Relaxed point defects in MgBeSn2P4 (I-4)

Each is one defect in a periodic cell, named by the atoms that it adds and removes. Nearby atoms may have rearranged, and its site needn't be the most stable one. Unless it was free, the lattice is the bulk crystal's, which may come from another functional.

Sc in place of one Sn atom (Be6Mg6P24ScSn11, charge -1), loosely relaxed in r2SCAN:
48
Lattice="2.8059 -8.4177 -5.6696 2.8059 8.4177 -5.6696 8.4177 -2.8059 5.6696" pbc="T T T"
Be 5.609 -2.793 -8.525
Sn 8.418 -0.006 -8.505
Be 5.603 2.795 -8.487
P 4.337 -4.048 -7.195
P 6.889 -1.565 -7.199
P 4.35 1.523 -7.163
Sn 5.598 -5.637 -5.691
Mg 8.455 -2.842 -5.698
Sn 11.217 -0.002 -5.672
Sn 5.592 5.625 -5.656
Sn 5.65 -0.021 -5.648
Mg 2.834 2.831 -5.64
Mg 8.399 2.772 -5.647
P 7.138 -4.35 -4.162
P 4.06 -6.88 -4.129
P 12.768 -4.335 -4.134
P 4.062 -1.286 -4.145
P 9.695 -1.298 -4.146
P 7.175 1.214 -4.133
P 4.075 4.386 -4.136
Be 8.417 -5.613 -2.858
Be 8.438 -0.028 -2.859
Sn 5.602 -2.82 -2.838
Sn 11.237 -2.809 -2.83
Be 2.777 -0.026 -2.828
Sc 5.622 2.8 -2.843
Sn 11.201 2.786 -2.827
P 9.713 -9.924 -1.533
P 7.146 -6.869 -1.528
P 4.066 -4.346 -1.506
P 9.68 -4.347 -1.529
P 1.511 -1.279 -1.539
P 7.14 -1.271 -1.535
P 9.687 1.232 -1.517
P 4.018 1.261 -1.549
P 7.204 4.355 -1.543
Mg 11.207 -5.619 0.002
Sn 8.407 -2.807 -0.004
Mg 0.001 0.003 -0.002
Mg 5.577 0.028 -0.046
Sn 8.428 2.828 -0.019
P 9.948 -7.158 1.536
P 6.873 -4.079 1.526
P 4.366 -1.515 1.52
P 9.954 -1.539 1.516
P 6.878 1.545 1.497
Be 5.636 -2.78 2.849
Sn 8.43 0.026 2.816

Sc in place of one Sn atom (Be6Mg6P24ScSn11, charge +1), loosely relaxed in r2SCAN:
48
Lattice="2.8059 -8.4177 -5.6696 2.8059 8.4177 -5.6696 8.4177 -2.8059 5.6696" pbc="T T T"
Be 5.634 -2.846 -8.648
P 6.952 -1.63 -7.424
P 4.249 1.625 -7.394
P 4.404 -3.98 -7.176
Sc 5.53 -0.079 -6.136
Mg 8.39 -2.782 -5.756
Mg 2.885 -2.699 -5.678
Sn 5.599 5.586 -5.662
Sn 5.599 -5.498 -5.565
P 4.01 4.25 -4.263
P 4.07 -6.86 -4.162
P 12.738 -4.352 -4.223
P 9.636 -1.23 -4.236
P 9.697 -6.865 -4.092
P 7.224 -4.279 -4.091
P 6.484 0.673 -3.869
P 4.649 -0.786 -3.801
Sn 11.189 -2.764 -2.96
Sn 5.647 -8.429 -2.922
Be 2.779 -5.568 -2.938
Be 8.449 -5.586 -2.784
Be 8.345 -0.13 -2.802
Sn 5.454 2.795 -2.78
Sn 11.222 2.76 -2.801
Be 8.401 5.596 -2.843
Sn 5.751 -2.83 -2.652
Be 2.869 0.091 -2.692
P 9.603 1.217 -1.579
P 7.107 4.295 -1.587
P 9.685 -9.951 -1.53
P 7.131 -6.887 -1.535
P 4.044 -4.371 -1.532
P 9.756 -4.288 -1.5
P 1.569 -1.292 -1.541
P 7.245 -1.309 -1.336
P 4.025 1.337 -1.336
Mg 11.15 -0.096 -0.094
Sn 8.446 -8.384 -0.02
Mg 5.615 -5.621 -0.043
Mg 0.024 0.005 -0.038
Sn 8.38 2.779 -0.036
Sn 8.481 -2.87 0.138
Mg 5.644 0.018 0.053
P 10.005 -7.039 1.465
P 4.376 -1.573 1.484
P 6.848 -4.153 1.576
P 10.003 -1.538 1.622
Sn 8.443 0.035 2.889

Sc in place of one Sn atom (Be6Mg6P24ScSn11, charge -2, atomic moments summing to 0.4 μB), loosely relaxed in r2SCAN:
48
Lattice="2.8059 -8.4177 -5.6696 2.8059 8.4177 -5.6696 8.4177 -2.8059 5.6696" pbc="T T T"
Be 5.664 -2.851 -8.552
Sn 8.393 -0.027 -8.523
P 6.85 -1.565 -7.253
P 4.37 1.551 -7.263
P 4.369 -4.039 -7.198
Sn 5.615 -5.601 -5.665
Mg 8.375 -2.762 -5.694
Mg 2.852 -2.735 -5.668
Sc 5.62 0.004 -5.677
Mg 2.858 2.727 -5.682
Sn 5.611 5.576 -5.667
Mg 14.006 -2.802 -5.649
Mg 8.378 2.755 -5.634
P 4.048 -6.849 -4.161
P 9.654 -1.233 -4.172
P 4.082 4.279 -4.162
P 12.776 -4.374 -4.142
P 7.161 -4.326 -4.142
P 4.075 -1.238 -4.084
P 7.17 1.23 -4.076
Be 2.757 -5.577 -2.888
Sn 11.226 -2.777 -2.853
Be 8.411 -5.603 -2.844
Sn 5.589 -2.797 -2.808
Be 2.778 -0.049 -2.796
Be 8.462 0.028 -2.804
Sn 5.65 2.78 -2.811
Sn 11.225 2.795 -2.823
Be 8.41 5.602 -2.841
P 9.668 -9.969 -1.522
P 7.13 -6.852 -1.543
P 4.049 -4.401 -1.516
P 9.681 -4.35 -1.529
P 1.517 -1.265 -1.475
P 7.183 -1.251 -1.508
P 4.048 1.248 -1.504
P 9.721 1.23 -1.471
P 7.157 4.384 -1.489
Sn 8.402 -8.391 -0.022
Sn 8.412 -2.82 0.012
Mg 5.616 -0.006 -0.01
Sn 8.429 2.806 -0.003
P 9.972 -7.106 1.465
P 6.85 -4.086 1.528
P 4.37 -1.563 1.5
P 9.966 -1.566 1.547
P 6.868 1.543 1.52
Sn 8.427 0.009 2.85

Sc in place of one Sn atom (Be6Mg6P24ScSn11, charge +3), loosely relaxed in r2SCAN:
48
Lattice="2.8059 -8.4177 -5.6696 2.8059 8.4177 -5.6696 8.4177 -2.8059 5.6696" pbc="T T T"
Be 5.214 -2.423 -8.212
P 4.285 -4.091 -7.303
P 6.783 -1.383 -7.165
P 4.345 1.736 -7.199
Sn 5.669 -5.509 -5.75
Mg 8.345 -2.783 -5.803
Sn 5.084 5.335 -5.707
Sn 5.5 0.133 -5.648
Mg 2.994 3.14 -5.589
P 4.061 -6.792 -4.301
P 9.642 -1.214 -4.282
P 7.13 -4.23 -4.19
P 4.013 -1.217 -4.198
P 12.796 -4.039 -4.099
P 7.032 1.452 -4.032
P 5.62 2.858 -2.969
Be 8.259 5.586 -2.957
Sn 5.491 -8.358 -2.927
Be 8.332 -5.565 -2.93
Be 2.829 -5.514 -2.944
Sn 5.493 -2.794 -2.89
Be 8.502 -0.012 -2.928
Be 2.823 0.079 -2.919
Sn 11.149 -2.585 -2.779
P 4.285 1.428 -1.692
P 6.96 4.16 -1.694
P 9.535 -9.96 -1.635
P 7.057 -6.834 -1.628
P 3.973 -4.275 -1.553
P 9.663 -4.281 -1.62
P 1.557 -1.192 -1.601
P 7.118 -1.272 -1.547
P 9.72 1.401 -1.49
Sc 6.946 1.268 -1.333
Sn 8.385 -8.317 -0.105
Mg 11.184 -5.572 -0.077
Mg 5.56 -5.51 -0.096
Sn 8.495 -2.762 -0.002
Mg 5.242 -0.419 0.114
Sn 8.533 3.035 0.142
P 6.837 -3.986 1.425
P 10.042 -1.372 1.448
P 6.808 1.521 1.381
P 9.903 -7.085 1.458
P 3.895 -1.804 1.549
Sn 8.418 -5.457 2.724
Sn 8.335 -0.041 2.746
Mg 8.434 -2.68 5.478

Sc in place of one Sn atom (Be6Mg6P24ScSn11, atomic moments summing to 0.5 μB), loosely relaxed in r2SCAN:
48
Lattice="2.8059 -8.4177 -5.6696 2.8059 8.4177 -5.6696 8.4177 -2.8059 5.6696" pbc="T T T"
Be 5.658 -2.894 -8.589
Sn 8.455 -0.163 -8.465
Be 5.581 2.772 -8.482
P 4.485 -4.198 -7.195
P 6.926 -1.763 -7.217
P 4.445 1.411 -7.167
Mg 2.983 -2.769 -5.695
Sn 6.031 0.169 -5.553
Sn 5.503 -5.913 -5.546
Mg 8.567 -2.741 -5.546
Mg 8.066 2.691 -5.524
P 4.206 4.306 -4.45
P 7.173 -4.479 -4.255
P 12.815 -4.485 -4.198
P 4.256 -1.167 -4.225
P 9.895 -1.317 -4.079
P 3.978 -7.052 -4.003
P 5.88 3.001 -3.911
Sn 5.661 -2.848 -2.97
Be 2.868 -0.014 -2.91
Be 8.39 -5.709 -2.833
Sn 11.38 -2.944 -2.784
Be 8.801 -0.344 -2.55
Sc 4.651 3.701 -1.882
P 1.533 -1.206 -1.655
P 4.117 -4.332 -1.615
P 7.19 -1.361 -1.557
P 9.688 1.287 -1.566
P 9.726 -9.954 -1.549
P 9.726 -4.451 -1.548
P 4.037 1.235 -1.53
P 7.176 4.4 -1.512
P 7.022 -6.9 -1.429
Sn 2.894 -2.677 -0.179
Mg 11.237 -0.111 -0.13
Mg 5.634 -0.005 -0.085
Sn 8.492 -8.383 -0.027
Sn 8.42 -2.933 -0.014
Sn 8.34 2.792 -0.036
Mg 11.214 5.542 -0.036
P 9.976 -1.587 1.446
P 10.063 -7.139 1.482
P 6.831 -4.191 1.497
P 4.426 -1.565 1.478
P 6.887 1.459 1.527
Sn 8.467 -5.641 2.771
Be 5.653 -2.838 2.832
Sn 8.483 -0.053 2.793

Sc in place of one Sn atom (Be6Mg6P24ScSn11, charge +2, atomic moments summing to 0.6 μB), loosely relaxed in r2SCAN:
48
Lattice="2.8059 -8.4177 -5.6696 2.8059 8.4177 -5.6696 8.4177 -2.8059 5.6696" pbc="T T T"
Be 5.241 -2.432 -8.196
P 4.289 -4.086 -7.295
P 6.81 -1.409 -7.151
P 4.354 1.723 -7.184
Sn 5.656 -5.554 -5.758
Mg 8.386 -2.806 -5.791
Sn 5.087 5.334 -5.688
Sn 5.525 0.121 -5.642
Mg 2.998 3.128 -5.576
P 4.04 -6.795 -4.277
P 9.653 -1.219 -4.268
P 7.114 -4.244 -4.204
P 4.004 -1.212 -4.2
P 12.818 -4.054 -4.077
P 7.081 1.429 -4.091
P 5.656 2.828 -2.958
Sn 5.494 -8.366 -2.928
Be 8.343 -5.562 -2.948
Be 2.816 -5.513 -2.931
Sn 5.498 -2.781 -2.893
Be 8.48 -0.018 -2.934
Be 2.779 0.052 -2.897
Be 8.295 5.611 -2.944
Sn 11.165 -2.595 -2.776
P 4.174 1.332 -1.659
P 7.06 4.224 -1.665
P 9.559 -9.93 -1.638
P 7.064 -6.83 -1.637
P 3.968 -4.263 -1.556
P 9.661 -4.281 -1.619
P 1.523 -1.215 -1.599
P 7.102 -1.243 -1.554
P 9.692 1.364 -1.474
Sc 6.905 1.344 -1.4
Sn 8.381 -8.315 -0.104
Mg 11.181 -5.572 -0.074
Mg 5.562 -5.503 -0.107
Sn 8.478 -2.742 -0.022
Mg 5.209 -0.366 0.075
Sn 8.541 3.065 0.124
P 6.837 -3.979 1.418
P 10.03 -1.381 1.448
P 6.81 1.554 1.355
P 9.893 -7.08 1.464
P 3.926 -1.793 1.543
Sn 8.376 -5.482 2.744
Sn 8.334 -0.005 2.723
Mg 8.426 -2.68 5.49

Sb in place of one Sn atom (Be6Mg6P24SbSn11, charge -1), loosely relaxed in r2SCAN:
48
Lattice="2.8059 -8.4177 -5.6696 2.8059 8.4177 -5.6696 8.4177 -2.8059 5.6696" pbc="T T T"
Be 5.534 -2.751 -8.456
Sn 8.4 -0.006 -8.506
Be 5.592 2.803 -8.482
P 4.308 -4.059 -7.17
P 6.872 -1.573 -7.207
P 4.356 1.525 -7.168
Sn 5.612 -5.605 -5.676
Mg 8.414 -2.821 -5.681
Sn 5.679 -0.014 -5.663
Sn 11.178 0.028 -5.67
Mg 2.816 2.825 -5.688
Mg 8.409 2.782 -5.672
Sn 5.513 5.667 -5.666
P 12.821 -4.395 -4.178
P 9.63 -1.242 -4.163
P 7.372 1.076 -4.181
P 3.828 4.558 -4.216
P 4.055 -6.875 -4.143
P 7.133 -4.327 -4.13
P 4.085 -1.25 -4.144
Sb 5.623 2.818 -3.063
Sn 11.245 -2.804 -2.937
Be 2.822 0.04 -2.868
Be 8.427 -5.59 -2.844
Sn 5.584 -2.805 -2.806
Be 8.456 -0.09 -2.794
Sn 11.203 2.81 -2.834
Be 8.391 5.61 -2.838
P 7.142 -6.85 -1.562
P 1.532 -1.206 -1.582
P 9.652 -9.949 -1.515
P 4.022 -4.332 -1.479
P 9.699 -4.329 -1.539
P 7.139 -1.279 -1.495
P 9.682 1.236 -1.545
P 4.093 1.303 -1.542
P 7.142 4.331 -1.521
Mg 11.2 -5.585 0.014
Sn 8.426 -2.822 0.002
Mg 5.6 0.023 -0.007
Sn 8.434 2.785 -0.019
P 9.941 -7.145 1.532
P 6.857 -4.074 1.522
P 4.324 -1.532 1.509
P 9.955 -1.511 1.513
P 6.876 1.549 1.522
Sn 8.403 0.005 2.84
Mg 8.411 -2.804 5.655

Sb in place of one Sn atom (Be6Mg6P24SbSn11, charge -3), loosely relaxed in r2SCAN:
48
Lattice="2.8059 -8.4177 -5.6696 2.8059 8.4177 -5.6696 8.4177 -2.8059 5.6696" pbc="T T T"
Be 5.683 -2.808 -8.492
Be 5.666 2.723 -8.451
P 7.045 -1.526 -7.369
P 4.369 -3.967 -7.138
P 4.482 1.416 -7.125
Mg 8.427 -2.803 -5.695
Mg 2.883 2.69 -5.667
Sn 5.657 -5.503 -5.633
Mg 13.95 -2.746 -5.611
Sn 5.671 5.514 -5.645
Sb 5.593 -0.332 -5.456
P 3.307 -0.79 -4.257
P 4.131 -6.859 -4.165
P 9.568 -6.772 -4.126
P 12.76 -4.356 -4.111
P 7.22 -4.318 -4.105
P 9.707 -1.287 -4.114
P 7.173 1.276 -4.108
P 4.085 4.27 -4.135
Sn 5.525 -2.613 -3.116
Sn 5.716 -8.446 -2.95
Be 8.376 -5.577 -2.838
Sn 11.239 -2.841 -2.753
Be 8.451 0.004 -2.798
Sn 5.615 2.759 -2.801
Sn 11.254 2.753 -2.809
Be 2.639 0.008 -2.453
P 9.734 -9.919 -1.578
P 4.108 -4.335 -1.585
P 7.158 -6.898 -1.533
P 9.64 -4.397 -1.529
P 7.178 -1.256 -1.546
P 9.711 1.218 -1.451
P 7.183 4.337 -1.534
P 4.056 1.267 -1.418
P 1.433 -1.345 -1.317
Sn 8.442 -8.462 -0.02
Mg 5.582 -5.622 -0.047
Sn 8.425 -2.809 -0.01
Mg 5.704 0.003 -0.007
Sn 8.387 2.796 0.038
Mg 11.176 -5.612 0.055
P 10.253 -1.868 1.438
P 6.903 -4.121 1.524
P 4.482 -1.611 1.453
P 9.993 -7.238 1.572
Sn 8.509 0.053 2.613
Be 5.675 -2.836 2.832

Sb in place of one Sn atom (Be6Mg6P24SbSn11, charge -2, atomic moments summing to 0.5 μB), loosely relaxed in r2SCAN:
48
Lattice="2.8059 -8.4177 -5.6696 2.8059 8.4177 -5.6696 8.4177 -2.8059 5.6696" pbc="T T T"
Be 5.63 -2.83 -8.479
P 6.987 -1.566 -7.279
P 4.358 -4.049 -7.158
P 4.463 1.484 -7.175
Sn 11.245 -0.047 -5.666
Mg 2.876 2.735 -5.678
Sn 5.661 5.539 -5.652
Sn 5.661 -5.554 -5.636
Mg 8.434 -2.835 -5.638
Mg 13.965 -2.768 -5.621
Sb 5.587 -0.179 -5.527
P 3.378 -0.789 -4.352
P 4.115 -6.876 -4.153
P 9.595 -6.813 -4.112
P 7.225 -4.38 -4.095
P 12.763 -4.356 -4.103
P 9.7 -1.283 -4.096
P 7.181 1.291 -4.099
P 4.078 4.296 -4.128
Sn 5.567 -2.646 -3.131
Sn 5.672 -8.429 -2.88
Be 2.874 -5.636 -2.809
Be 8.386 -5.628 -2.831
Sn 11.231 -2.839 -2.764
Be 8.437 -0.01 -2.78
Sn 5.611 2.783 -2.794
Sn 11.239 2.784 -2.805
Be 2.723 0.014 -2.512
P 4.13 -4.302 -1.586
P 9.716 -9.933 -1.548
P 7.153 -6.902 -1.499
P 9.649 -4.415 -1.546
P 7.163 -1.281 -1.535
P 9.7 1.246 -1.46
P 7.174 4.345 -1.518
P 1.474 -1.314 -1.371
P 4.097 1.253 -1.43
Mg 5.594 -5.589 -0.037
Mg 11.194 -5.646 0.004
Sn 8.433 -2.831 -0.03
Mg 5.696 -0.023 0.021
Sn 8.38 2.797 0.053
P 10.304 -1.9 1.371
P 6.897 -4.092 1.537
P 4.41 -1.581 1.509
P 9.975 -7.194 1.568
Sn 8.492 -0.025 2.621
Be 5.65 -2.817 2.856

Sb in place of one Sn atom (Be6Mg6P24SbSn11, atomic moments summing to 0.5 μB), relaxed in r2SCAN:
48
Lattice="2.8059 -8.4177 -5.6696 2.8059 8.4177 -5.6696 8.4177 -2.8059 5.6696" pbc="T T T"
Be 5.611 -2.825 -8.532
P 4.345 -4.073 -7.202
P 6.935 -1.599 -7.247
P 4.309 1.599 -7.243
Sn 5.608 -5.615 -5.67
Mg 8.429 -2.833 -5.662
Sb 5.608 -0.01 -5.676
Sn 11.216 -0.025 -5.665
Sn 5.617 5.596 -5.676
P 4.069 -6.894 -4.151
P 7.153 -4.356 -4.137
P 12.774 -4.36 -4.147
P 4.025 -1.325 -4.087
P 9.674 -1.292 -4.138
P 7.208 1.302 -4.097
P 4.075 4.33 -4.149
Sn 5.63 -8.422 -2.851
Be 2.819 -5.612 -2.869
Be 8.424 -5.624 -2.841
Sn 5.617 -2.824 -2.817
Sn 11.23 -2.822 -2.841
Be 2.797 0.001 -2.819
Be 8.43 -0.025 -2.829
Sn 5.612 2.804 -2.826
Sn 11.227 2.793 -2.84
P 9.682 -9.973 -1.53
P 7.161 -6.886 -1.527
P 4.074 -4.374 -1.526
P 9.682 -4.36 -1.525
P 1.534 -1.28 -1.522
P 7.154 -1.27 -1.525
P 4.071 1.253 -1.521
P 9.692 1.255 -1.527
P 7.156 4.346 -1.529
Mg 5.632 -5.613 -0.011
Mg 11.216 -5.63 -0.012
Sn 8.425 -2.811 0.003
Mg 5.619 -0.006 -0.001
Mg 11.215 -0.001 0.007
Sn 8.424 2.796 -0.011
Mg 11.219 5.599 -0.008
P 9.953 -7.158 1.514
P 6.882 -4.08 1.526
P 4.359 -1.552 1.517
P 9.965 -1.541 1.534
P 6.882 1.534 1.523
Be 5.614 -2.819 2.823
Sn 8.415 -0.007 2.833

Sb in place of one Sn atom (Be16Mg16P64SbSn31, charge +1), relaxed in r2SCAN:
128
Lattice="11.2236 11.2236 0 -11.2236 11.2236 0 0 11.2236 11.3392" pbc="T T T"
Mg 5.613 5.619 0.001
Sn -2.806 8.406 0
Sn 2.812 8.409 0.008
Mg 0.028 11.209 0.019
Mg 5.618 11.223 0.001
Sn 2.819 13.993 0.027
Sn -2.819 14.051 0.028
Mg -0.02 16.854 0.017
Sn -2.81 19.636 0.008
Sn 2.807 19.635 -0.001
P -1.269 4.079 1.515
P 1.257 7.149 1.531
P -4.358 7.151 1.531
P -6.876 9.687 1.514
P -1.272 9.687 1.518
P 4.347 9.692 1.518
P -9.965 12.761 1.53
P -4.354 12.754 1.536
P 1.252 12.757 1.547
P 6.865 12.765 1.527
P -6.876 15.301 1.511
P -1.265 15.307 1.531
P 4.343 15.309 1.518
P -4.357 18.373 1.534
P 1.26 18.376 1.532
P -1.268 20.916 1.516
Be -0.004 2.816 2.824
Sn 2.811 5.617 2.823
Be -5.616 8.427 2.836
Be 0 8.428 2.835
Be 5.608 8.429 2.835
Sn -8.417 11.226 2.826
Sn -2.807 11.22 2.842
Sn 2.807 11.216 2.845
Sn 8.404 11.222 2.824
Be -5.616 14.045 2.835
Be -0.004 14.04 2.846
Be 5.608 14.038 2.835
Sn -2.813 16.848 2.846
Sn 2.8 16.841 2.84
Sn 8.409 16.833 2.829
Be -0.008 19.653 2.835
P -1.272 7.146 4.143
P -6.876 12.756 4.143
P -1.267 12.759 4.146
P 4.345 12.762 4.145
P -9.944 15.287 4.133
P -4.335 15.29 4.149
P 1.276 15.292 4.15
P 6.886 15.293 4.149
P -6.88 18.375 4.141
P -1.264 18.376 4.15
P 4.348 18.374 4.147
P -4.335 20.901 4.146
P 1.283 20.904 4.145
P -1.271 23.988 4.131
P -4.338 9.674 4.151
P 1.273 9.677 4.152
Sn -11.19 16.84 5.647
Sn -0.027 22.427 5.648
Mg -2.801 8.42 5.673
Mg 2.815 8.424 5.667
Sn 0.004 11.217 5.676
Mg -2.798 14.035 5.672
Mg 2.809 14.029 5.672
Mg 8.407 14.009 5.654
Mg -8.396 14.057 5.651
Sn -5.608 16.834 5.665
Sn -0.001 16.826 5.675
Sn 5.613 16.827 5.675
Mg -2.805 19.643 5.669
Mg 2.811 19.642 5.672
Sn -5.611 22.435 5.666
Sn 5.615 22.438 5.674
P -1.552 9.957 7.2
P -4.07 12.496 7.186
P 1.541 12.495 7.189
P -7.152 15.566 7.2
P -1.549 15.569 7.205
P 4.062 15.568 7.203
P -9.687 18.114 7.187
P -4.072 18.107 7.188
P 1.543 18.107 7.185
P 7.161 18.099 7.186
P -7.159 21.181 7.203
P -1.543 21.176 7.205
P 4.056 21.186 7.201
P -4.078 23.722 7.186
P 1.534 23.728 7.178
P -1.54 26.787 7.195
Sn -0.008 8.429 8.503
Be -2.809 11.234 8.504
Be 2.802 11.233 8.505
Sn -5.604 14.035 8.503
Sn -0.003 14.03 8.503
Sn 5.597 14.025 8.504
Be -8.416 16.849 8.477
Be -2.809 16.845 8.505
Be 2.802 16.845 8.505
Sn -5.616 19.641 8.497
Sn 0.001 19.631 8.504
Sn 5.609 19.641 8.512
Be -2.815 22.452 8.481
Be 2.809 22.451 8.531
Sb -0.005 25.254 8.503
Be -2.813 28.074 8.532
P -1.531 12.484 9.814
P -4.071 15.571 9.815
P 1.54 15.568 9.81
P -7.152 18.087 9.818
P -1.53 18.094 9.818
P 4.079 18.097 9.816
P -9.685 21.181 9.813
P -4.066 21.185 9.815
P 1.536 21.173 9.814
P 7.152 21.179 9.812
P -7.145 23.705 9.82
P -1.526 23.716 9.826
P 4.085 23.713 9.816
P -4.077 26.787 9.813
P 1.533 26.783 9.819
P -1.529 29.328 9.819
Mg 0.001 11.228 11.337
Mg -5.607 16.839 11.337
Mg 0.007 16.835 11.338
Mg -5.609 22.448 11.337
Sn -8.419 25.248 11.338
Sn 8.42 25.242 11.337

V in place of one Sn atom (Be6Mg6P24Sn11V, charge +1), loosely relaxed in r2SCAN:
48
Lattice="2.8059 -8.4177 -5.6696 2.8059 8.4177 -5.6696 8.4177 -2.8059 5.6696" pbc="T T T"
Be 5.597 -2.846 -8.485
Sn 8.406 0.032 -8.474
P 4.327 -4.089 -7.184
P 6.744 -1.419 -7.108
P 4.501 1.41 -7.116
Sn 5.612 -5.616 -5.668
Mg 8.402 -2.766 -5.663
Mg 2.848 -2.747 -5.669
V 5.622 0.004 -5.675
Mg 2.846 2.759 -5.671
Mg 8.363 2.756 -5.68
P 7.168 -4.341 -4.158
P 4.228 -1.103 -4.237
P 7.01 1.113 -4.221
P 4.066 -6.874 -4.13
P 12.787 -4.371 -4.146
P 9.75 -1.274 -4.132
P 4.068 4.338 -4.145
Sn 5.657 -2.784 -2.855
Be 2.772 0.022 -2.857
Be 2.836 -5.569 -2.839
Be 8.421 -5.612 -2.836
Sn 11.256 -2.846 -2.818
Be 8.464 -0.034 -2.833
Sn 5.575 2.778 -2.834
Be 8.393 5.6 -2.833
P 1.539 -1.258 -1.553
P 9.682 -9.972 -1.525
P 7.157 -6.866 -1.504
P 4.09 -4.296 -1.542
P 9.681 -4.348 -1.515
P 7.151 -1.247 -1.521
P 4.047 1.236 -1.53
P 9.706 1.242 -1.533
P 7.121 4.321 -1.535
Sn 8.462 -8.4 0.001
Sn 2.794 -2.787 -0.002
Sn 8.377 -2.832 0.002
Mg 0.008 0 -0.004
Mg 5.587 -0.011 0.015
Sn 8.412 2.78 0.006
P 9.993 -7.113 1.536
P 6.823 -4.109 1.526
P 9.926 -1.546 1.504
P 6.866 1.527 1.531
P 4.305 -1.535 1.563
Sn 8.41 -5.608 2.826
Sn 8.404 -0.012 2.832

V in place of one Sn atom (Be6Mg6P24Sn11V, charge -1, atomic moments summing to 1.8 μB), relaxed in r2SCAN:
48
Lattice="2.8059 -8.4177 -5.6696 2.8059 8.4177 -5.6696 8.4177 -2.8059 5.6696" pbc="T T T"
Be 5.609 -2.824 -8.513
Sn 8.416 -0.008 -8.509
Be 5.614 2.797 -8.5
P 4.32 -4.063 -7.197
P 6.876 -1.546 -7.193
P 4.349 1.533 -7.173
Sn 5.622 -5.635 -5.713
Mg 8.444 -2.865 -5.733
Sn 11.208 -0.002 -5.671
Sn 5.65 0.011 -5.631
Mg 2.866 2.83 -5.601
Mg 8.371 2.78 -5.611
Sn 5.598 5.603 -5.64
P 4.076 -6.883 -4.151
P 12.764 -4.357 -4.154
P 7.141 -4.348 -4.162
P 4.066 -1.285 -4.15
P 9.673 -1.3 -4.163
P 7.083 1.305 -4.038
P 4.172 4.311 -4.043
Be 8.405 -5.616 -2.85
Sn 5.609 -2.816 -2.841
Sn 11.239 -2.809 -2.836
Be 2.82 -0.009 -2.829
Be 8.433 -0.001 -2.842
V 5.623 2.803 -2.844
Sn 11.218 2.801 -2.819
Be 8.4 5.62 -2.838
P 4.113 1.36 -1.635
P 7.112 4.262 -1.631
P 9.68 -9.95 -1.526
P 7.121 -6.865 -1.509
P 4.075 -4.348 -1.511
P 9.684 -4.349 -1.534
P 1.54 -1.269 -1.522
P 7.149 -1.274 -1.532
P 9.718 1.235 -1.497
Mg 5.583 0.053 -0.078
Mg 11.209 -5.62 0.001
Sn 8.414 -2.81 -0.004
Sn 8.399 2.821 -0.04
P 9.945 -7.157 1.534
P 6.882 -4.076 1.531
P 4.369 -1.499 1.5
P 9.954 -1.545 1.526
P 6.871 1.536 1.505
Sn 8.411 0.003 2.82
Mg 8.414 -2.809 5.665

V in place of one Sn atom (Be6Mg6P24Sn11V, charge -3, atomic moments summing to 1.8 μB), loosely relaxed in r2SCAN:
48
Lattice="2.8059 -8.4177 -5.6696 2.8059 8.4177 -5.6696 8.4177 -2.8059 5.6696" pbc="T T T"
Be 5.658 -2.829 -8.515
Sn 8.354 -0.037 -8.496
Be 5.562 2.806 -8.513
P 4.364 -4.04 -7.192
P 6.747 -1.502 -7.15
P 4.468 1.5 -7.134
Sn 5.612 -5.605 -5.658
Mg 8.357 -2.746 -5.692
V 5.63 0.003 -5.675
Mg 2.871 2.739 -5.673
Mg 8.357 2.728 -5.655
Sn 5.612 5.576 -5.669
Mg 2.804 8.411 -5.666
Mg 2.862 -2.724 -5.648
P 4.026 -6.841 -4.159
P 12.812 -4.391 -4.152
P 9.658 -1.233 -4.166
P 4.142 -1.139 -4.182
P 7.12 1.137 -4.173
P 7.15 -4.314 -4.135
P 4.077 4.309 -4.138
Be 8.412 -5.595 -2.846
Sn 11.279 -2.768 -2.824
Sn 5.574 -2.744 -2.82
Be 2.805 -0.035 -2.838
Be 8.446 0.025 -2.844
Sn 5.659 2.741 -2.839
Sn 11.223 2.793 -2.835
Be 8.404 5.594 -2.842
P 9.659 -9.982 -1.519
P 7.143 -6.85 -1.55
P 4.045 -4.395 -1.527
P 9.678 -4.361 -1.523
P 1.549 -1.259 -1.51
P 7.199 -1.226 -1.511
P 4.034 1.23 -1.501
P 9.707 1.217 -1.496
P 7.154 4.388 -1.496
Sn 8.4 -8.394 -0.016
Sn 8.399 -2.825 0.005
Mg 5.609 -0.012 -0.004
Sn 8.441 2.813 -0.009
P 9.988 -7.136 1.489
P 6.824 -4.092 1.515
P 4.369 -1.575 1.514
P 9.957 -1.564 1.536
P 6.867 1.553 1.512
Sn 8.418 0.006 2.85

V in place of one Sn atom (Be6Mg6P24Sn11V, charge -2, atomic moments summing to 2.4 μB), loosely relaxed in r2SCAN:
48
Lattice="2.8059 -8.4177 -5.6696 2.8059 8.4177 -5.6696 8.4177 -2.8059 5.6696" pbc="T T T"
Be 5.628 -2.832 -8.532
Sn 8.418 -0.014 -8.506
Be 5.606 2.797 -8.488
P 4.341 -4.05 -7.192
P 6.875 -1.549 -7.197
P 4.353 1.525 -7.157
Sn 5.626 -5.664 -5.729
Mg 8.457 -2.87 -5.748
Sn 11.207 -0.009 -5.678
Sn 5.684 0.019 -5.606
Mg 2.868 2.843 -5.598
Mg 8.364 2.772 -5.608
Sn 5.57 5.6 -5.617
P 7.138 -4.354 -4.169
P 12.77 -4.358 -4.153
P 4.064 -1.285 -4.153
P 9.675 -1.306 -4.16
P 4.071 -6.876 -4.134
P 7.096 1.328 -4.034
P 4.167 4.29 -4.041
Be 8.408 -5.614 -2.861
Be 8.418 0.007 -2.861
Sn 5.601 -2.82 -2.839
Sn 11.25 -2.811 -2.832
Be 2.784 -0.028 -2.836
Sn 11.202 2.789 -2.813
V 5.612 2.799 -2.749
P 7.159 4.326 -1.655
P 4.055 1.288 -1.636
P 9.706 -9.937 -1.534
P 7.128 -6.861 -1.517
P 9.686 -4.353 -1.534
P 4.064 -4.344 -1.503
P 1.526 -1.276 -1.532
P 7.144 -1.274 -1.537
P 9.698 1.222 -1.498
Mg 5.57 0.054 -0.08
Sn 8.397 2.856 -0.07
Mg 11.212 -5.627 0.005
Sn 8.409 -2.81 -0.008
Mg 0.007 -0.001 -0.002
P 9.942 -7.169 1.536
P 6.876 -4.075 1.525
P 4.375 -1.5 1.503
P 9.951 -1.54 1.515
P 6.875 1.554 1.487
Be 5.631 -2.774 2.828
Sn 8.425 0.031 2.815
